Relaxed point defects in CuHgAgGeTe4 (I-4)

Each is one defect in a periodic cell, named by the atoms that it adds and removes. Nearby atoms may have rearranged, and its site needn't be the most stable one. Unless it was free, the lattice is the bulk crystal's, which may come from another functional.

Te in place of one Cu atom (Ag6Cu5Ge6Hg6Te25, charge +3), relaxed in r2SCAN:
48
Lattice="3.1627 -9.488 -6.0852 3.1627 9.488 -6.0852 9.488 -3.1627 6.0852" pbc="T T T"
Ag 6.444 -3.281 -8.998
Ge 9.57 -0.085 -9.018
Ag 6.258 3.179 -9.044
Te 4.503 -4.682 -7.575
Te 4.549 1.63 -7.552
Te 8.082 -1.634 -7.529
Hg 6.478 -6.152 -6.267
Hg 6.337 0.042 -6.052
Cu 9.452 3.177 -6.085
Cu 9.454 -3.18 -6.047
Hg 12.543 0.061 -5.9
Hg 6.448 6.2 -5.933
Te 4.723 -1.801 -4.621
Te 7.984 1.76 -4.56
Te 4.69 4.532 -4.569
Te 7.994 -4.579 -4.51
Te 10.985 -1.806 -4.549
Te 4.916 -7.89 -4.369
Te 14.087 -4.834 -4.314
Ag 3.28 0.063 -3.173
Ge 6.334 -3.161 -3.053
Ge 6.343 3.14 -3.066
Ge 12.58 3.093 -3.14
Ag 9.372 6.229 -3.142
Ag 9.504 -6.358 -2.987
Ag 9.473 -0.026 -3.022
Ge 12.583 -3.135 -2.946
Te 10.998 -10.914 -1.799
Te 1.644 -1.707 -1.75
Te 7.725 -7.839 -1.468
Te 4.936 -4.808 -1.537
Te 11.197 -4.783 -1.465
Te 7.68 -1.505 -1.513
Te 4.938 1.523 -1.533
Te 11.253 1.507 -1.531
Te 7.662 4.825 -1.524
Hg 9.382 3.093 -0.205
Cu 12.618 -6.292 -0.007
Hg 9.421 -3.12 -0.033
Cu 6.335 0.048 -0.002
Cu 12.648 0.031 -0.005
Te 11.133 -1.407 1.447
Te 11.163 -7.736 1.499
Te 7.84 -4.93 1.463
Te 4.806 -1.359 1.48
Te 7.844 1.432 1.497
Ge 9.564 0.06 2.914
Te 9.49 -3.172 6.042

Te in place of one Cu atom (Ag6Cu5Ge6Hg6Te25, charge +1), loosely relaxed in r2SCAN:
48
Lattice="3.1627 -9.488 -6.0852 3.1627 9.488 -6.0852 9.488 -3.1627 6.0852" pbc="T T T"
Te 6.061 0.777 -11.576
Ag 6.481 -3.312 -9.073
Ag 6.112 3.33 -8.784
Te 4.554 -4.716 -7.63
Te 8.153 -1.663 -7.586
Te 4.52 1.535 -7.489
Hg 6.426 -6.283 -6.211
Cu 9.496 -3.204 -6.068
Cu 3.168 3.184 -6.06
Cu 9.43 3.164 -6.1
Hg 6.372 -0.071 -6.049
Hg 12.623 0.001 -6.029
Te 4.786 4.555 -4.663
Te 4.692 -1.819 -4.589
Te 11.062 -1.848 -4.592
Te 7.979 1.723 -4.578
Te 7.995 -4.584 -4.547
Te 14.232 -4.709 -4.434
Te 5.1 -7.655 -3.994
Ag 9.366 6.071 -3.252
Ge 6.33 -3.189 -3.055
Ag 9.509 -0.088 -3.089
Ge 6.304 3.095 -3.098
Ge 6.529 -9.59 -2.967
Ag 9.506 -6.389 -3.022
Ge 12.608 -3.218 -2.963
Ag 3.059 -0.171 -3.015
Te 10.957 -10.986 -1.904
Te 1.131 -1.559 -1.574
Te 11.312 1.427 -1.629
Te 4.876 1.45 -1.587
Te 11.191 -4.818 -1.47
Te 7.703 -1.508 -1.543
Te 7.668 4.753 -1.548
Te 7.761 -7.851 -1.432
Te 4.913 -4.688 -1.416
Hg 9.528 3.082 -0.295
Hg 3.051 -2.952 -0.175
Cu 12.652 -6.336 -0.045
Hg 9.451 -3.091 -0.015
Cu 6.343 0.071 -0.017
Te 7.925 -5.023 1.412
Te 4.841 -1.426 1.419
Te 7.914 1.476 1.424
Te 11.206 -7.81 1.452
Te 11.159 -1.421 1.496
Ge 9.551 -6.437 2.913
Ge 9.522 0.031 2.911

Te in place of one Hg atom (Ag6Cu6Ge6Hg5Te25, charge +1, atomic moments summing to 0.7 μB), relaxed in r2SCAN:
48
Lattice="3.1627 -9.488 -6.0852 3.1627 9.488 -6.0852 9.488 -3.1627 6.0852" pbc="T T T"
Ag 6.291 -3.176 -9.113
Te 8.361 -1.861 -7.732
Te 4.549 -4.705 -7.583
Te 4.428 1.827 -7.597
Te 6.008 -0.43 -6.599
Cu 3.157 -9.457 -6.073
Hg 6.317 -6.352 -6.118
Hg 12.605 -0.018 -6.121
Cu 9.459 3.149 -6.056
Cu 9.599 -3.254 -5.979
Te 7.867 1.767 -4.653
Te 4.718 -8.118 -4.554
Te 7.962 -4.6 -4.573
Te 4.717 4.61 -4.582
Te 14.282 -4.498 -4.533
Te 4.58 -1.884 -4.479
Te 10.972 -1.721 -4.54
Ge 6.424 -9.493 -3.091
Ag 9.402 0.091 -3.065
Ge 6.359 3.199 -3.069
Ag 3.224 -6.339 -3.02
Ag 9.529 -6.321 -3.004
Ge 6.396 -3.182 -3.018
Ge 12.612 -3.104 -3.043
Ag 3.163 0.041 -2.996
Te 11.25 -11.108 -1.501
Te 7.724 -7.837 -1.51
Te 4.946 -4.774 -1.506
Te 11.282 -4.778 -1.483
Te 1.383 -1.511 -1.503
Te 7.748 -1.511 -1.503
Te 11.22 1.548 -1.531
Te 4.966 1.561 -1.535
Te 7.782 4.804 -1.516
Cu 12.589 -6.4 0.024
Hg 9.484 -3.169 0.001
Hg 3.188 -3.112 -0.017
Cu 6.37 0.06 -0.021
Hg 9.525 3.2 0.024
Cu 12.557 0.117 0.092
Te 11.095 -7.783 1.533
Te 7.85 -4.947 1.512
Te 4.879 -1.381 1.463
Te 11.098 -1.39 1.538
Te 7.877 1.429 1.517
Ge 9.501 -6.327 3.037
Ag 6.364 -3.152 3.04
Ge 9.471 0.005 3.046

Ag in place of one Te atom (Ag7Cu6Ge6Hg6Te23, charge +1), relaxed in r2SCAN:
48
Lattice="3.1627 -9.488 -6.0852 3.1627 9.488 -6.0852 9.488 -3.1627 6.0852" pbc="T T T"
Ag 6.304 -3.152 -9.131
Ag 6.239 3.102 -9.143
Te 4.493 -4.661 -7.623
Te 8.068 -1.603 -7.601
Te 4.563 1.633 -7.499
Hg 6.26 -6.272 -6.121
Cu 9.43 -3.098 -6.059
Hg 6.251 6.3 -6.089
Hg 12.759 -0.058 -6.027
Hg 6.647 0.226 -5.839
Te 4.764 -1.705 -4.656
Te 4.658 -8.089 -4.615
Te 7.941 -4.574 -4.59
Te 14.224 -4.557 -4.579
Te 11.016 -1.759 -4.577
Ag 8.281 2.082 -4.592
Te 4.658 4.538 -4.564
Ge 6.37 3.049 -3.169
Ge 6.291 -9.506 -3.103
Ag 9.451 -6.366 -3.054
Ge 6.286 -3.159 -3.093
Ag 3.157 -0.048 -3.066
Ge 12.606 3.144 -3.07
Ge 12.653 -3.143 -2.97
Ag 9.47 -0.065 -3.045
Ag 9.389 6.304 -3.016
Te 11.226 -11.161 -1.554
Te 4.865 -4.815 -1.573
Te 7.628 -1.475 -1.558
Te 4.861 1.576 -1.567
Te 11.127 1.564 -1.558
Te 7.553 4.812 -1.568
Te 7.766 -7.99 -1.517
Te 11.17 -4.771 -1.522
Te 1.351 -1.542 -1.539
Cu 6.597 -6.148 -0.333
Cu 12.624 -6.227 -0.018
Hg 9.417 -3.084 -0.044
Cu 6.211 0.048 -0.046
Cu 12.574 0.042 -0.02
Hg 9.351 3.259 -0.037
Cu 12.607 6.308 -0.008
Te 11.135 -7.676 1.504
Te 7.758 -4.94 1.521
Te 4.761 -1.418 1.469
Te 11.085 -1.394 1.511
Te 7.808 1.384 1.468
Ge 9.441 0.001 3.013

Ag in place of one Te atom (Ag7Cu6Ge6Hg6Te23, charge -1), relaxed in r2SCAN:
48
Lattice="3.1627 -9.488 -6.0852 3.1627 9.488 -6.0852 9.488 -3.1627 6.0852" pbc="T T T"
Ge 9.416 -0.151 -9.164
Ag 6.338 -3.264 -9.095
Ag 6.21 3.009 -9.07
Te 4.447 -4.693 -7.584
Te 7.855 -1.474 -7.519
Te 4.542 1.549 -7.405
Hg 6.239 -6.356 -6.14
Cu 9.239 -3.003 -6.065
Hg 6.174 6.242 -6.078
Cu 3.173 -3.05 -6.001
Hg 7.637 1.151 -5.982
Te 4.934 -1.673 -4.78
Te 4.65 -8.158 -4.583
Te 7.898 -4.611 -4.585
Te 11.045 -1.824 -4.624
Te 14.277 -4.586 -4.524
Te 4.689 4.434 -4.536
Ag 8.98 2.296 -3.807
Ag 9.553 -6.348 -3.154
Ag 3.256 -0.153 -3.16
Ge 6.205 -3.227 -3.136
Ge 6.521 2.983 -3.068
Ge 12.618 3.095 -3.101
Ge 12.687 -3.117 -2.98
Ag 9.408 6.194 -3.017
Ag 9.625 -0.34 -2.855
Te 7.781 -7.96 -1.695
Te 11.203 -11.201 -1.558
Te 1.364 -1.574 -1.593
Te 7.551 -1.551 -1.559
Te 4.843 -4.848 -1.545
Te 11.229 -4.818 -1.538
Te 4.832 1.529 -1.539
Te 11.032 1.633 -1.546
Te 7.479 4.928 -1.457
Cu 6.364 -6.428 -0.228
Hg 9.449 -3.094 -0.15
Hg 9.496 -9.496 -0.041
Cu 6.158 -0.009 -0.007
Cu 12.528 0.023 -0.041
Cu 12.62 6.264 -0.033
Hg 9.259 3.413 0.054
Te 7.75 -5.052 1.446
Te 7.848 1.306 1.413
Te 11.144 -7.753 1.494
Te 4.733 -1.519 1.479
Te 11.085 -1.451 1.519
Ge 9.446 -0.052 3.024

Ag in place of one Te atom (Ag7Cu6Ge6Hg6Te23, charge -3), relaxed in r2SCAN:
48
Lattice="3.1627 -9.488 -6.0852 3.1627 9.488 -6.0852 9.488 -3.1627 6.0852" pbc="T T T"
Ge 9.487 -0.09 -9.207
Ag 6.107 -3.108 -9.085
Ag 6.249 2.973 -9.005
Te 7.963 -1.545 -7.68
Te 4.409 -4.693 -7.546
Te 4.509 1.513 -7.443
Hg 6.406 -6.234 -6.143
Cu 9.368 -2.976 -6.107
Hg 12.787 -0.101 -5.948
Hg 6.238 6.124 -5.93
Hg 7.272 -0.1 -5.164
Te 4.755 -1.551 -4.846
Ag 8.131 2.441 -4.83
Te 4.741 -8.051 -4.593
Te 14.193 -4.465 -4.599
Te 7.878 -4.432 -4.592
Te 10.931 -1.666 -4.522
Te 4.397 4.561 -4.499
Ag 9.489 -6.242 -3.268
Ag 9.219 0.278 -3.227
Ge 6.347 3.18 -3.207
Ag 3.163 -0.066 -3.138
Ge 5.929 -3.27 -3.025
Ge 12.59 -3.054 -3.003
Ge 12.685 3.127 -3.023
Ag 9.418 6.301 -3.04
Te 8.007 -8.069 -1.723
Te 7.601 -1.498 -1.675
Te 11.272 -11.186 -1.561
Te 11.128 -4.759 -1.602
Te 4.849 1.581 -1.607
Te 11.068 1.551 -1.607
Te 1.477 -1.592 -1.484
Te 7.561 4.925 -1.513
Te 4.75 -5.363 -1.003
Cu 6.945 -6.36 -0.304
Hg 9.341 -3.048 -0.15
Cu 6.255 0.028 -0.123
Cu 12.486 0 -0.109
Hg 9.388 3.336 -0.126
Cu 12.558 -6.175 -0.016
Cu 0.07 -0.006 -0.004
Te 4.796 -1.449 1.388
Te 7.847 1.391 1.375
Te 7.898 -4.954 1.524
Te 11.035 -1.421 1.487
Te 11.239 -7.716 1.567
Ge 9.428 0.011 2.985

Ag in place of one Te atom (Ag7Cu6Ge6Hg6Te23, charge -2, atomic moments summing to 0.7 μB), relaxed in r2SCAN:
48
Lattice="3.1627 -9.488 -6.0852 3.1627 9.488 -6.0852 9.488 -3.1627 6.0852" pbc="T T T"
Ge 9.47 -0.087 -9.206
Ag 6.128 -3.108 -9.089
Ag 6.215 2.964 -8.991
Te 7.947 -1.529 -7.67
Te 4.424 -4.688 -7.556
Te 4.515 1.471 -7.404
Hg 6.365 -6.278 -6.171
Cu 9.349 -2.962 -6.093
Hg 12.782 -0.122 -5.955
Hg 6.214 6.188 -5.939
Hg 7.23 -0.056 -5.158
Ag 8.124 2.496 -4.871
Te 4.781 -1.667 -4.724
Te 4.721 -8.057 -4.588
Te 7.92 -4.514 -4.611
Te 14.19 -4.476 -4.596
Te 10.935 -1.683 -4.512
Te 4.398 4.582 -4.544
Ag 9.238 0.284 -3.272
Ag 9.509 -6.294 -3.202
Ge 6.342 3.226 -3.239
Ag 3.172 -0.061 -3.116
Ge 6.093 -3.312 -3.015
Ge 12.596 -3.079 -2.991
Ge 12.66 3.135 -3.047
Ag 9.392 6.297 -3.021
Te 7.969 -8.083 -1.691
Te 7.619 -1.506 -1.656
Te 11.264 -11.19 -1.559
Te 11.146 -4.775 -1.561
Te 4.889 1.594 -1.636
Te 11.064 1.57 -1.618
Te 1.439 -1.58 -1.51
Te 7.53 4.923 -1.501
Te 4.78 -5.21 -1.141
Cu 6.911 -6.305 -0.357
Hg 9.382 -3.039 -0.124
Cu 6.251 0.024 -0.124
Cu 12.491 0 -0.139
Hg 9.376 3.336 -0.116
Cu 12.578 -6.197 0.017
Cu 0.059 -0.01 0
Te 4.792 -1.441 1.397
Te 7.849 1.38 1.38
Te 7.86 -4.947 1.511
Te 11.062 -1.407 1.495
Te 11.208 -7.729 1.571
Ge 9.43 0.005 2.993

Cu in place of one Te atom (Ag6Cu7Ge6Hg6Te23, charge +1), relaxed in r2SCAN:
48
Lattice="3.1627 -9.488 -6.0852 3.1627 9.488 -6.0852 9.488 -3.1627 6.0852" pbc="T T T"
Ge 9.432 -0.099 -9.201
Ag 6.256 -3.22 -9.116
Ag 6.11 2.975 -9.105
Te 4.449 -4.702 -7.58
Te 7.951 -1.518 -7.522
Te 4.578 1.458 -7.376
Hg 6.2 6.248 -6.151
Hg 6.269 -6.342 -6.132
Hg 12.658 -0.074 -6.065
Cu 3.159 -3.078 -5.976
Cu 9.355 -3.037 -6.033
Hg 8.156 0.696 -5.58
Te 4.941 -1.701 -4.799
Te 4.647 -8.132 -4.613
Te 7.928 -4.617 -4.606
Te 14.237 -4.551 -4.552
Te 10.984 -1.774 -4.51
Te 4.688 4.502 -4.54
Cu 8.713 2.667 -3.968
Ag 3.276 -0.2 -3.161
Ag 9.502 -6.37 -3.132
Ge 6.196 -3.245 -3.136
Ag 9.405 0.064 -3.06
Ge 6.475 3.082 -3.118
Ge 12.542 3.076 -3.06
Ag 9.366 6.27 -3.041
Ge 12.66 -3.147 -2.921
Te 11.186 -11.209 -1.553
Te 7.778 -7.985 -1.64
Te 4.799 -4.92 -1.587
Te 1.346 -1.567 -1.612
Te 7.561 -1.515 -1.618
Te 4.89 1.545 -1.63
Te 11.189 -4.861 -1.509
Te 11.122 1.516 -1.464
Te 7.556 4.864 -1.451
Cu 6.331 -6.437 -0.255
Hg 9.589 -2.886 -0.3
Cu 6.17 0.004 -0.06
Cu 12.611 -0.042 0.015
Hg 9.35 3.26 0.046
Cu 12.623 6.269 -0.041
Te 4.728 -1.493 1.427
Te 7.807 1.311 1.441
Te 11.088 -7.746 1.508
Te 7.591 -5.137 1.531
Te 11.105 -1.451 1.568
Ge 9.418 -0.046 3.037

Cu in place of one Te atom (Ag6Cu7Ge6Hg6Te23, charge -1), relaxed in r2SCAN:
48
Lattice="3.1627 -9.488 -6.0852 3.1627 9.488 -6.0852 9.488 -3.1627 6.0852" pbc="T T T"
Ge 9.425 -0.142 -9.198
Ag 6.285 -3.268 -9.123
Ag 6.145 2.972 -9.07
Te 4.434 -4.711 -7.567
Te 7.883 -1.491 -7.534
Te 4.536 1.496 -7.364
Hg 6.31 -6.381 -6.206
Hg 12.63 -0.071 -6.082
Hg 6.16 6.229 -6.102
Cu 3.138 -3.094 -5.972
Cu 9.286 -2.965 -6.005
Hg 8.132 0.747 -5.654
Te 4.929 -1.733 -4.78
Te 4.67 -8.132 -4.608
Te 7.908 -4.617 -4.6
Te 14.254 -4.544 -4.502
Te 10.97 -1.739 -4.489
Te 4.687 4.446 -4.528
Cu 8.798 2.624 -4.021
Ag 9.579 -6.345 -3.186
Ag 3.284 -0.177 -3.161
Ge 6.188 -3.295 -3.126
Ag 9.348 0.076 -3.069
Ge 6.617 3.095 -3.093
Ge 12.549 3.092 -3.072
Ag 9.361 6.234 -2.983
Ge 12.653 -3.105 -2.941
Te 7.835 -7.997 -1.737
Te 1.349 -1.57 -1.601
Te 7.539 -1.535 -1.627
Te 4.936 1.537 -1.619
Te 11.193 -11.207 -1.544
Te 4.815 -4.929 -1.519
Te 11.205 -4.841 -1.514
Te 11.048 1.59 -1.501
Te 7.511 4.942 -1.366
Cu 6.393 -6.509 -0.285
Hg 9.509 -2.952 -0.273
Cu 6.182 -0.022 -0.024
Cu 12.53 -0.001 -0.03
Hg 9.332 3.371 0.039
Cu 12.628 6.269 -0.023
Te 4.732 -1.522 1.446
Te 7.866 1.295 1.405
Te 11.083 -7.762 1.525
Te 7.608 -5.125 1.501
Te 11.09 -1.468 1.548
Ge 9.434 -0.062 3.034

Cu in place of one Te atom (Ag6Cu7Ge6Hg6Te23, charge -3), relaxed in r2SCAN:
48
Lattice="3.1627 -9.488 -6.0852 3.1627 9.488 -6.0852 9.488 -3.1627 6.0852" pbc="T T T"
Ag 6.072 -3.092 -9.071
Ag 6.228 2.974 -9.039
Te 8.016 -1.598 -7.687
Te 4.419 -4.702 -7.519
Te 4.502 1.506 -7.456
Te 7.775 3.958 -6.919
Hg 6.442 -6.236 -6.133
Cu 9.435 -2.999 -6.082
Hg 12.788 -0.102 -5.973
Hg 6.23 6.111 -5.909
Hg 7.266 0.02 -5.352
Cu 7.859 2.431 -4.872
Te 4.857 -1.594 -4.79
Te 4.752 -8.052 -4.595
Te 7.91 -4.436 -4.578
Te 14.189 -4.45 -4.603
Te 10.919 -1.622 -4.505
Te 4.356 4.566 -4.473
Ag 9.141 0.505 -3.383
Ge 6.366 3.182 -3.253
Ag 9.507 -6.256 -3.237
Ge 6.347 -9.572 -3.121
Ag 3.207 -0.064 -3.148
Ag 9.438 6.292 -3.063
Ge 5.996 -3.286 -2.951
Ge 12.567 -3.05 -3.009
Te 7.971 -8.045 -1.684
Te 7.666 -1.424 -1.734
Te 11.075 1.547 -1.653
Te 11.277 -11.187 -1.567
Te 11.142 -4.757 -1.577
Te 4.888 1.595 -1.615
Te 1.5 -1.594 -1.49
Te 7.59 4.9 -1.538
Hg 9.318 -3.035 -0.172
Cu 6.782 -6.559 -0.098
Cu 6.292 0.036 -0.13
Cu 12.482 -0.004 -0.112
Hg 9.412 3.319 -0.123
Cu 12.609 -6.141 0.005
Cu 0.086 -0.008 -0.018
Te 4.807 -1.441 1.374
Te 7.863 1.394 1.395
Te 7.89 -4.981 1.497
Te 11.039 -1.433 1.484
Te 11.244 -7.696 1.557
Ge 9.448 0.01 2.995
Ge 9.53 -6.34 3.055

Cu in place of one Te atom (Ag6Cu7Ge6Hg6Te23, charge -2, atomic moments summing to 0.7 μB), relaxed in r2SCAN:
48
Lattice="3.1627 -9.488 -6.0852 3.1627 9.488 -6.0852 9.488 -3.1627 6.0852" pbc="T T T"
Ag 6.077 -3.078 -9.071
Ag 6.234 2.968 -8.989
Te 8.013 -1.585 -7.68
Te 4.424 -4.699 -7.532
Te 4.507 1.473 -7.423
Hg 6.412 -6.271 -6.178
Cu 9.428 -2.995 -6.074
Hg 12.792 -0.105 -5.959
Hg 6.185 6.201 -5.885
Hg 7.217 0.053 -5.346
Cu 7.862 2.488 -4.914
Te 4.867 -1.698 -4.722
Te 4.745 -8.042 -4.585
Te 7.967 -4.53 -4.611
Te 14.174 -4.462 -4.609
Te 10.927 -1.639 -4.494
Te 4.34 4.592 -4.512
Ag 9.169 0.506 -3.45
Ge 6.335 3.226 -3.305
Ag 9.537 -6.319 -3.188
Ge 6.343 -9.55 -3.111
Ag 3.214 -0.081 -3.145
Ge 6.128 -3.358 -2.98
Ge 12.574 -3.078 -2.993
Ag 9.416 6.3 -3.03
Te 7.67 -1.477 -1.745
Te 4.921 1.593 -1.666
Te 11.071 1.556 -1.666
Te 11.269 -11.178 -1.557
Te 7.942 -8.032 -1.638
Te 11.147 -4.775 -1.548
Te 1.461 -1.559 -1.498
Te 7.556 4.88 -1.544
Te 4.649 -5.37 -0.89
Cu 6.287 0.003 -0.172
Cu 6.768 -6.479 -0.107
Hg 9.353 -3.028 -0.148
Cu 12.486 -0.001 -0.142
Hg 9.4 3.302 -0.122
Cu 12.599 -6.173 0.03
Cu 0.062 0.009 0.005
Te 4.808 -1.423 1.392
Te 7.855 1.364 1.376
Te 7.878 -4.949 1.526
Te 11.06 -1.426 1.489
Te 11.233 -7.716 1.587
Ge 9.447 0.004 2.992
Ge 9.524 -6.333 3.051

Cu in place of one Ge atom (Ag6Cu7Ge5Hg6Te24, charge -3), relaxed in r2SCAN:
48
Lattice="3.1627 -9.488 -6.0852 3.1627 9.488 -6.0852 9.488 -3.1627 6.0852" pbc="T T T"
Cu 6.335 0.011 -12.132
Ag 6.334 -3.258 -9.176
Ge 9.499 -0.047 -9.144
Ag 6.318 3.148 -9.033
Te 8.092 -1.671 -7.622
Te 4.549 -4.709 -7.548
Te 4.525 1.643 -7.494
Hg 6.429 -6.464 -6.206
Cu 9.55 -3.136 -6.086
Cu 9.5 3.088 -6.109
Hg 6.529 0.107 -6.036
Hg 6.125 6.25 -6.006
Te 7.954 -4.547 -4.628
Te 4.746 -1.741 -4.619
Te 4.702 -8.078 -4.532
Te 14.289 -4.569 -4.539
Te 11.034 -1.743 -4.542
Te 7.98 1.831 -4.516
Te 4.714 4.46 -4.497
Ag 9.535 -6.331 -3.122
Ge 6.315 -3.198 -3.065
Ag 9.458 0.023 -3.065
Cu 6.364 3.141 -3.064
Ge 12.694 -3.127 -3.034
Ag 3.241 -0.004 -3.004
Ge 12.619 3.157 -3.031
Ag 9.443 6.28 -2.96
Te 7.765 -7.862 -1.579
Te 1.379 -1.493 -1.553
Te 5.021 1.539 -1.596
Te 7.616 4.78 -1.575
Te 11.254 -11.141 -1.518
Te 4.928 -4.767 -1.455
Te 11.24 -4.768 -1.536
Te 7.687 -1.528 -1.521
Te 11.187 1.566 -1.506
Hg 9.395 3.327 -0.115
Hg 9.494 -9.486 -0.013
Cu 12.638 -6.287 0.006
Hg 9.458 -3.137 0.015
Cu 6.235 -0.01 0
Cu 12.608 0.108 0.025
Te 7.879 1.359 1.436
Te 11.13 -7.715 1.531
Te 7.827 -4.948 1.497
Te 4.767 -1.463 1.5
Te 11.131 -1.389 1.519
Ge 9.486 0.01 3.036

Cu in place of one Ge atom (Ag6Cu7Ge5Hg6Te24, charge -2, atomic moments summing to 0.8 μB), relaxed in r2SCAN:
48
Lattice="3.1627 -9.488 -6.0852 3.1627 9.488 -6.0852 9.488 -3.1627 6.0852" pbc="T T T"
Cu 6.332 0.013 -12.137
Ag 6.342 -3.259 -9.164
Ge 9.497 -0.039 -9.139
Ag 6.315 3.15 -9.039
Te 4.561 -4.713 -7.554
Te 8.095 -1.67 -7.616
Te 4.521 1.64 -7.511
Hg 6.411 -6.465 -6.172
Cu 3.16 -3.126 -6.08
Cu 9.551 -3.135 -6.084
Cu 9.495 3.103 -6.121
Hg 6.503 0.103 -6.035
Hg 6.145 6.257 -6.014
Te 7.96 -4.552 -4.63
Te 4.743 -1.743 -4.612
Te 4.693 -8.08 -4.527
Te 14.297 -4.568 -4.54
Te 11.033 -1.735 -4.549
Te 7.962 1.864 -4.532
Te 4.728 4.444 -4.518
Ag 9.536 -6.338 -3.129
Ge 6.324 -3.197 -3.071
Ag 9.448 0.028 -3.067
Ge 12.679 -3.14 -3.028
Ag 3.226 -0.012 -3.007
Cu 6.36 3.147 -3.028
Ge 12.635 3.155 -3.036
Ag 9.453 6.283 -2.984
Te 7.765 -7.857 -1.574
Te 4.995 1.541 -1.592
Te 7.648 4.791 -1.566
Te 11.253 -11.142 -1.522
Te 4.927 -4.764 -1.469
Te 11.235 -4.783 -1.532
Te 1.383 -1.502 -1.537
Te 7.685 -1.515 -1.527
Te 11.184 1.568 -1.512
Hg 9.403 3.317 -0.077
Hg 9.501 -9.479 -0.015
Hg 9.46 -3.138 0.011
Cu 6.227 -0.013 -0.003
Cu 12.603 0.095 0.022
Te 7.878 1.351 1.434
Te 11.14 -7.717 1.527
Te 7.839 -4.948 1.495
Te 4.764 -1.457 1.503
Te 11.13 -1.396 1.522
Ge 9.487 0.006 3.041

Hg in place of one Te atom (Ag6Cu6Ge6Hg7Te23, charge +2), relaxed in r2SCAN:
48
Lattice="3.1627 -9.488 -6.0852 3.1627 9.488 -6.0852 9.488 -3.1627 6.0852" pbc="T T T"
Ag 6.324 -3.169 -9.136
Ag 6.328 3.149 -9.129
Te 4.538 -4.664 -7.619
Te 8.162 -1.68 -7.626
Te 4.564 1.697 -7.555
Hg 6.229 -0.186 -6.273
Cu 15.787 -3.158 -6.097
Hg 6.23 -6.254 -6.034
Cu 9.495 -3.113 -5.988
Hg 6.269 6.314 -6.043
Hg 8.212 1.682 -4.717
Te 4.666 -8.105 -4.584
Te 7.964 -4.568 -4.567
Te 14.287 -4.565 -4.58
Te 11.105 -1.763 -4.573
Te 4.678 -1.758 -4.532
Te 4.689 4.519 -4.55
Ge 6.339 -9.482 -3.085
Ag 9.511 -6.347 -3.064
Ge 6.332 -3.171 -3.03
Ge 12.686 -3.174 -2.989
Ag 3.161 0.015 -2.981
Ge 6.345 3.093 -3.043
Ag 9.441 6.285 -3.012
Ag 9.62 -0.169 -2.929
Te 11.256 -11.151 -1.556
Te 7.797 -7.932 -1.525
Te 4.908 -4.809 -1.5
Te 11.224 -4.78 -1.503
Te 1.388 -1.536 -1.504
Te 7.675 -1.466 -1.525
Te 4.859 1.588 -1.477
Te 11.19 1.576 -1.52
Te 7.636 4.824 -1.511
Cu 6.578 -6.195 -0.205
Hg 9.604 -9.508 -0.001
Cu 12.646 -6.274 -0.001
Hg 9.467 -3.095 -0.019
Cu 6.235 0.036 -0.02
Cu 12.591 0.042 0.019
Hg 9.396 3.238 0.016
Te 11.153 -7.703 1.512
Te 7.841 -4.917 1.537
Te 4.799 -1.423 1.504
Te 11.121 -1.399 1.531
Te 7.838 1.376 1.482
Ge 9.494 -6.336 3.035
Ge 9.475 0.005 3.024

Hg in place of one Te atom (Ag6Cu6Ge6Hg7Te23, charge -2), loosely relaxed in r2SCAN:
48
Lattice="3.1627 -9.488 -6.0852 3.1627 9.488 -6.0852 9.488 -3.1627 6.0852" pbc="T T T"
Ge 9.394 -0.05 -9.123
Ag 6.434 -3.175 -9.008
Ag 6.2 3.038 -8.981
Te 4.493 -4.686 -7.62
Te 7.834 -1.323 -7.463
Te 4.52 1.506 -7.407
Cu 9.171 -3.089 -6.281
Hg 6.253 -6.372 -6.145
Hg 12.57 -0.024 -6.058
Hg 6.212 6.289 -5.994
Hg 6.455 0.752 -5.314
Te 10.973 -1.948 -4.757
Te 4.761 -1.826 -4.683
Te 4.621 -8.096 -4.559
Te 7.909 -4.603 -4.619
Te 14.281 -4.619 -4.529
Hg 9.068 1.803 -4.479
Te 4.689 4.504 -4.494
Ge 6.502 2.833 -3.26
Ag 9.611 -6.318 -3.191
Ge 6.247 -3.248 -3.096
Ge 12.667 -3.104 -3.062
Ag 3.198 -0.134 -3.091
Ge 12.619 3.135 -3.067
Ag 9.42 6.266 -2.959
Ag 9.801 -0.4 -2.851
Te 7.841 -7.892 -1.697
Te 11.247 -4.794 -1.551
Te 7.609 -1.516 -1.581
Te 7.492 4.85 -1.571
Te 11.226 -11.136 -1.515
Te 4.876 -4.843 -1.475
Te 1.37 -1.559 -1.535
Te 4.827 1.507 -1.539
Te 11.142 1.613 -1.473
Cu 6.722 -6.106 -0.314
Hg 9.557 -3.021 -0.134
Hg 9.321 3.435 -0.069
Cu 12.584 -6.359 0.027
Cu 6.19 -0.009 -0.011
Cu 12.636 0.105 -0.048
Cu 12.602 6.288 0.009
Te 7.898 1.325 1.379
Te 11.092 -7.797 1.543
Te 7.93 -4.803 1.475
Te 4.746 -1.441 1.543
Te 11.178 -1.38 1.509
Ge 9.473 -0.04 3.007
